Relaxed structures from a DFT study of these cases:
- the reaction Al* + F* + HNMe2(g) → Al(NMe2)* + HF(g) at a top Al atom (originally bonded to 2 O and 2 F) on amorphous Al2O3 with 7.2 F per nm²
- the reaction Al(NMe2)* + 2 F* → Al vacancy + AlF2(NMe2)(g) at a top Al atom (originally bonded to 2 O and 2 F) on amorphous Al2O3 with 7.2 F per nm²
- the reaction Al* + 3 F* → Al vacancy + AlF3(g) at a top Al atom (originally bonded to 2 O and 2 F) on amorphous Al2O3 with 7.2 F per nm²
- the reaction Al* + 3 F* + HNMe2(g) → Al vacancy + AlF2(NMe2)(g) + HF(g) at a top Al atom (originally bonded to 2 O and 2 F) on amorphous Al2O3 with 7.2 F per nm²
- gaseous AlF2(NMe2)
- the reaction Al* + F* + Ga(NMe2)3(g) → Al(NMe2)* + GaF(NMe2)2(g) at a top Al atom (originally bonded to 2 O and 2 F) on amorphous Al2O3 with 7.2 F per nm²
- the reaction Al* + 3 F* + Ga(NMe2)3(g) → Al vacancy + AlF2(NMe2)(g) + GaF(NMe2)2(g) at a top Al atom (originally bonded to 2 O and 2 F) on amorphous Al2O3 with 7.2 F per nm²
- a top Al atom (originally bonded to 2 O and 2 F) carrying 1 NMe2 (the surface has 1 F fewer) on amorphous Al2O3 with 7.2 F per nm²

They can include metastable forms and reference structures, such as a clean host or a free molecule. Learned potentials proposed many of the starting structures, and made any amorphous part.

A slab (Al36C2F7H12NO53), relaxed in r2SCAN+rVV10 with the first 52 atoms held:
111
Lattice="10.3634 0 0 -0.0736 10.699 0 0 0 30" pbc="T T F"
H 0.559 4.656 6
H 9.607 0.713 6.199
H 5.632 10.403 6.731
O 0.467 5.129 6.829
O 9.748 10.666 6.761
H 9.216 6.821 7.071
O 5.081 10.394 7.52
H 5.85 3.325 7.611
H 1.074 0.032 7.696
O 8.667 6.339 7.703
O 9.895 2.857 7.856
O 7.309 9.059 7.923
O 7.394 1.112 8.008
O 5.21 2.731 8.013
O 2.407 3.369 8.13
Al 9.449 4.684 8.081
Al 1.776 5.05 8.104
O 2.843 6.349 8.106
Al 8.641 10.293 8.097
O 1.708 0.529 8.281
Al 1.059 2.227 8.485
Al 5.694 1.061 8.626
O 7.882 4.029 8.639
O 9.609 8.793 8.656
Al 8.473 2.212 8.85
Al 5.698 9.097 8.78
Al 8.071 7.672 8.858
O 3.776 9.044 9.201
Al 3.864 3.176 9.336
O 0.419 4.942 9.326
O 9.387 0.712 9.424
Al 3.141 7.388 9.432
O 4.031 1.361 9.509
O 6.329 7.542 9.528
Al 2.936 10.63 9.5
O 5.972 10.427 9.972
Al 6.879 4.149 10.114
O 0.801 2.328 10.245
O 5.134 4.168 10.174
Al 10.305 8.272 10.16
O 1.593 7.613 10.329
O 9.011 7.104 10.36
O 7.605 2.534 10.503
O 2.728 4.054 10.619
Al 0.226 0.58 10.739
O 4.096 6.629 10.674
Al 0.954 4.024 10.781
O 1.936 10.629 10.955
O 7.274 5.504 11.122
Al 5.875 6.843 11.183
O 9.971 9.604 11.252
Al 4.009 4.947 11.604
Al 5.909 10.12 11.65
Al 8.889 5.892 11.679
O 10.036 4.497 11.904
Al 1.992 7.337 12.038
Al 8.093 1.86 12.081
O 9.793 1.275 12.247
O 6.339 8.452 12.2
O 2.368 5.738 12.418
O 6.952 0.589 12.539
O 5.287 5.868 12.577
O 4.432 10.58 12.57
O 0.323 7.493 12.701
Al 2.589 10.454 12.691
Al 10.049 9.173 12.928
O 2.829 8.538 13.046
O 8.03 3.186 13.234
O 3.714 3.947 13.184
O 2.307 1.517 13.273
O 8.698 5.895 13.501
O 0.948 10.199 13.548
Al 0.537 1.222 13.695
Al 9.628 4.155 13.745
Al 5.524 0.529 13.932
Al 7.028 8.542 13.905
O 8.771 8.582 13.915
Al 2.423 4.948 14.033
O 5.472 2.274 14.104
Al 3.625 2.438 14.096
Al 5.188 5.898 14.289
Al 10.138 6.827 14.321
O 0.673 5.25 14.386
O 0.009 2.663 14.537
Al 6.924 3.122 14.642
Al 2.865 7.921 14.722
O 3.507 6.262 14.799
O 6.487 7.103 14.753
O 6.519 10.06 14.761
F 9.514 0.313 14.993
F 3.985 0.731 14.951
O 6.227 4.702 15.065
Al 7.713 5.777 15.089
F 1.152 7.742 15.175
F 2.712 3.474 15.263
O 8.634 4.259 15.451
O 7.695 1.869 15.722
Al 7.929 0.083 15.754
F 9.06 6.766 15.795
F 3.676 8.905 15.755
Al 9.293 2.707 15.968
N 8.089 9.763 17.176
H 6.087 9.114 17.272
F 9.987 2.349 17.412
H 10.15 10.162 17.374
H 7.278 7.929 17.836
C 7.031 9.004 17.809
H 9.651 8.541 17.888
C 9.354 9.6 17.866
H 6.869 9.315 18.85
H 9.3 9.951 18.905

A slab (Al36C2F7H12NO53), relaxed in r2SCAN+rVV10 with the first 52 atoms held:
111
Lattice="10.3634 0 0 -0.0736 10.699 0 0 0 30" pbc="T T F"
H 0.559 4.656 6
H 9.607 0.713 6.199
H 5.632 10.403 6.731
O 0.467 5.129 6.829
O 9.748 10.666 6.761
H 9.216 6.821 7.071
O 5.081 10.394 7.52
H 5.85 3.325 7.611
H 1.074 0.032 7.696
O 8.667 6.339 7.703
O 9.895 2.857 7.856
O 7.309 9.059 7.923
O 7.394 1.112 8.008
O 5.21 2.731 8.013
O 2.407 3.369 8.13
Al 9.449 4.684 8.081
Al 1.776 5.05 8.104
O 2.843 6.349 8.106
Al 8.641 10.293 8.097
O 1.708 0.529 8.281
Al 1.059 2.227 8.485
Al 5.694 1.061 8.626
O 7.882 4.029 8.639
O 9.609 8.793 8.656
Al 8.473 2.212 8.85
Al 5.698 9.097 8.78
Al 8.071 7.672 8.858
O 3.776 9.044 9.201
Al 3.864 3.176 9.336
O 0.419 4.942 9.326
O 9.387 0.712 9.424
Al 3.141 7.388 9.432
O 4.031 1.361 9.509
O 6.329 7.542 9.528
Al 2.936 10.63 9.5
O 5.972 10.427 9.972
Al 6.879 4.149 10.114
O 0.801 2.328 10.245
O 5.134 4.168 10.174
Al 10.305 8.272 10.16
O 1.593 7.613 10.329
O 9.011 7.104 10.36
O 7.605 2.534 10.503
O 2.728 4.054 10.619
Al 0.226 0.58 10.739
O 4.096 6.629 10.674
Al 0.954 4.024 10.781
O 1.936 10.629 10.955
O 7.274 5.504 11.122
Al 5.875 6.843 11.183
O 9.971 9.604 11.252
Al 4.009 4.947 11.604
Al 5.908 10.12 11.649
Al 8.889 5.892 11.679
O 10.036 4.497 11.904
Al 1.992 7.337 12.038
Al 8.093 1.86 12.081
O 9.793 1.275 12.247
O 6.337 8.452 12.2
O 2.369 5.739 12.419
O 6.952 0.589 12.539
O 5.287 5.868 12.578
O 4.432 10.58 12.57
O 0.323 7.494 12.702
Al 2.588 10.454 12.691
Al 10.048 9.173 12.928
O 2.83 8.538 13.045
O 8.03 3.187 13.232
O 3.712 3.945 13.182
O 2.307 1.515 13.274
O 8.699 5.896 13.501
O 0.947 10.198 13.55
Al 0.536 1.221 13.697
Al 9.629 4.155 13.745
Al 5.525 0.53 13.931
Al 7.027 8.543 13.904
O 8.77 8.587 13.915
Al 2.425 4.948 14.033
O 5.472 2.276 14.101
Al 3.625 2.437 14.095
Al 5.19 5.9 14.29
Al 10.142 6.826 14.321
O 0.675 5.249 14.386
O 0.009 2.663 14.536
Al 6.923 3.122 14.64
Al 2.869 7.92 14.72
O 3.509 6.26 14.8
O 6.489 7.104 14.754
O 6.518 10.06 14.761
F 9.514 0.316 14.999
F 3.987 0.733 14.953
O 6.23 4.702 15.065
Al 7.716 5.778 15.088
F 1.157 7.742 15.176
F 2.713 3.474 15.263
O 8.637 4.26 15.45
O 7.692 1.871 15.719
F 3.694 8.901 15.745
Al 7.924 0.084 15.757
F 9.062 6.768 15.795
Al 9.292 2.704 15.966
H 6.09 9.054 17.226
N 8.071 9.775 17.187
F 9.981 2.339 17.41
H 10.107 10.253 17.443
H 7.306 7.921 17.847
C 7.02 8.985 17.795
C 9.32 9.662 17.915
H 9.658 8.616 17.955
H 6.811 9.306 18.825
H 9.222 10.017 18.95

A slab (Al36C2F7H12NO53), relaxed in r2SCAN+rVV10 with the first 52 atoms held:
111
Lattice="10.3634 0 0 -0.0736 10.699 0 0 0 30" pbc="T T F"
H 0.559 4.656 6
H 9.607 0.713 6.199
H 5.632 10.403 6.731
O 0.467 5.129 6.829
O 9.748 10.666 6.761
H 9.216 6.821 7.071
O 5.081 10.394 7.52
H 5.85 3.325 7.611
H 1.074 0.032 7.696
O 8.667 6.339 7.703
O 9.895 2.857 7.856
O 7.309 9.059 7.923
O 7.394 1.112 8.008
O 5.21 2.731 8.013
O 2.407 3.369 8.13
Al 9.449 4.684 8.081
Al 1.776 5.05 8.104
O 2.843 6.349 8.106
Al 8.641 10.293 8.097
O 1.708 0.529 8.281
Al 1.059 2.227 8.485
Al 5.694 1.061 8.626
O 7.882 4.029 8.639
O 9.609 8.793 8.656
Al 8.473 2.212 8.85
Al 5.698 9.097 8.78
Al 8.071 7.672 8.858
O 3.776 9.044 9.201
Al 3.864 3.176 9.336
O 0.419 4.942 9.326
O 9.387 0.712 9.424
Al 3.141 7.388 9.432
O 4.031 1.361 9.509
O 6.329 7.542 9.528
Al 2.936 10.63 9.5
O 5.972 10.427 9.972
Al 6.879 4.149 10.114
O 0.801 2.328 10.245
O 5.134 4.168 10.174
Al 10.305 8.272 10.16
O 1.593 7.613 10.329
O 9.011 7.104 10.36
O 7.605 2.534 10.503
O 2.728 4.054 10.619
Al 0.226 0.58 10.739
O 4.096 6.629 10.674
Al 0.954 4.024 10.781
O 1.936 10.629 10.955
O 7.274 5.504 11.122
Al 5.875 6.843 11.183
O 9.971 9.604 11.252
Al 4.009 4.947 11.604
Al 5.92 10.098 11.649
Al 8.888 5.887 11.683
O 10.034 4.482 11.909
Al 1.979 7.342 12.041
Al 8.068 1.848 12.081
O 9.787 1.306 12.214
O 6.348 8.443 12.215
O 2.364 5.744 12.42
O 4.426 10.563 12.536
O 6.951 0.563 12.556
O 5.285 5.873 12.576
O 0.319 7.503 12.709
Al 2.598 10.456 12.686
Al 10.043 9.19 12.943
O 2.345 1.58 13.128
O 2.774 8.569 13.061
O 8.012 3.182 13.219
O 3.738 3.969 13.193
Al 0.636 1.337 13.538
O 8.696 5.879 13.501
O 0.884 10.293 13.599
Al 9.601 4.128 13.759
Al 5.482 0.488 13.933
O 8.776 8.59 13.921
Al 2.423 4.953 14.032
Al 7.034 8.571 13.954
O 5.459 2.234 14.133
Al 3.636 2.446 14.07
Al 5.194 5.898 14.287
Al 10.125 6.815 14.321
O 0.661 5.211 14.378
O 10.32 2.549 14.559
Al 6.922 3.094 14.637
Al 2.848 7.92 14.733
O 3.505 6.267 14.796
O 6.499 7.091 14.764
O 6.383 10.007 14.813
F 3.86 0.718 14.855
O 6.225 4.681 15.052
Al 7.711 5.755 15.089
F 2.672 3.444 15.226
F 1.141 7.714 15.174
O 8.631 4.22 15.438
O 7.719 1.822 15.665
F 9.058 6.733 15.795
F 3.643 8.921 15.752
Al 9.262 2.656 16.003
Al 7.216 0.188 16.265
F 8.573 10.06 16.495
N 5.961 0.459 17.488
F 9.949 2.425 17.469
H 6.037 2.561 17.532
H 5.526 9.096 17.712
H 4.426 1.875 17.815
C 5.503 1.729 17.999
H 4.124 10.115 18.017
C 5.213 10.052 18.14
H 5.656 1.817 19.085
H 5.429 10.026 19.218

A slab (Al36C2F7H12NO53), relaxed in r2SCAN+rVV10 with the first 52 atoms held:
111
Lattice="10.3634 0 0 -0.0736 10.699 0 0 0 30" pbc="T T F"
H 0.559 4.656 6
H 9.607 0.713 6.199
H 5.632 10.403 6.731
O 0.467 5.129 6.829
O 9.748 10.666 6.761
H 9.216 6.821 7.071
O 5.081 10.394 7.52
H 5.85 3.325 7.611
H 1.074 0.032 7.696
O 8.667 6.339 7.703
O 9.895 2.857 7.856
O 7.309 9.059 7.923
O 7.394 1.112 8.008
O 5.21 2.731 8.013
O 2.407 3.369 8.13
Al 9.449 4.684 8.081
Al 1.776 5.05 8.104
O 2.843 6.349 8.106
Al 8.641 10.293 8.097
O 1.708 0.529 8.281
Al 1.059 2.227 8.485
Al 5.694 1.061 8.626
O 7.882 4.029 8.639
O 9.609 8.793 8.656
Al 8.473 2.212 8.85
Al 5.698 9.097 8.78
Al 8.071 7.672 8.858
O 3.776 9.044 9.201
Al 3.864 3.176 9.336
O 0.419 4.942 9.326
O 9.387 0.712 9.424
Al 3.141 7.388 9.432
O 4.031 1.361 9.509
O 6.329 7.542 9.528
Al 2.936 10.63 9.5
O 5.972 10.427 9.972
Al 6.879 4.149 10.114
O 0.801 2.328 10.245
O 5.134 4.168 10.174
Al 10.305 8.272 10.16
O 1.593 7.613 10.329
O 9.011 7.104 10.36
O 7.605 2.534 10.503
O 2.728 4.054 10.619
Al 0.226 0.58 10.739
O 4.096 6.629 10.674
Al 0.954 4.024 10.781
O 1.936 10.629 10.955
O 7.274 5.504 11.122
Al 5.875 6.843 11.183
O 9.971 9.604 11.252
Al 4.009 4.947 11.604
Al 5.924 10.089 11.643
Al 8.887 5.885 11.681
O 10.031 4.478 11.909
Al 1.98 7.349 12.046
Al 8.063 1.848 12.08
O 9.782 1.305 12.212
O 6.351 8.441 12.223
O 2.36 5.75 12.423
O 6.942 0.566 12.55
O 4.422 10.567 12.502
O 5.286 5.873 12.574
O 0.314 7.51 12.72
Al 2.6 10.465 12.686
Al 10.038 9.197 12.946
O 2.333 1.6 13.103
O 2.778 8.573 13.071
O 8.008 3.174 13.225
O 3.742 3.969 13.19
Al 0.635 1.344 13.528
O 8.703 5.882 13.505
O 0.886 10.3 13.598
Al 9.596 4.114 13.759
Al 5.472 0.497 13.896
O 8.766 8.649 13.947
Al 2.43 4.949 14.031
Al 7.024 8.586 13.975
O 5.453 2.233 14.146
Al 3.629 2.444 14.064
Al 5.2 5.893 14.287
Al 10.15 6.786 14.321
O 0.665 5.189 14.377
O 10.314 2.539 14.565
Al 6.924 3.081 14.654
Al 2.868 7.921 14.742
F 3.83 0.695 14.791
O 3.513 6.263 14.795
O 6.504 7.09 14.765
O 6.346 10.024 14.804
O 6.23 4.677 15.05
Al 7.712 5.752 15.088
F 2.668 3.442 15.219
F 1.158 7.688 15.175
O 8.623 4.207 15.44
O 7.732 1.781 15.669
F 9.073 6.728 15.791
F 3.638 8.911 15.79
Al 9.258 2.646 16.013
H 9.903 10.572 16.003
Al 7.084 0.195 16.304
H 10.118 9.019 16.796
C 9.675 10.017 16.924
F 5.683 0.628 17.086
N 8.251 9.943 17.144
F 9.954 2.468 17.483
H 10.206 10.513 17.747
H 8.274 8.086 18.161
C 7.928 9.123 18.295
H 6.849 9.1 18.462
H 8.398 9.502 19.214
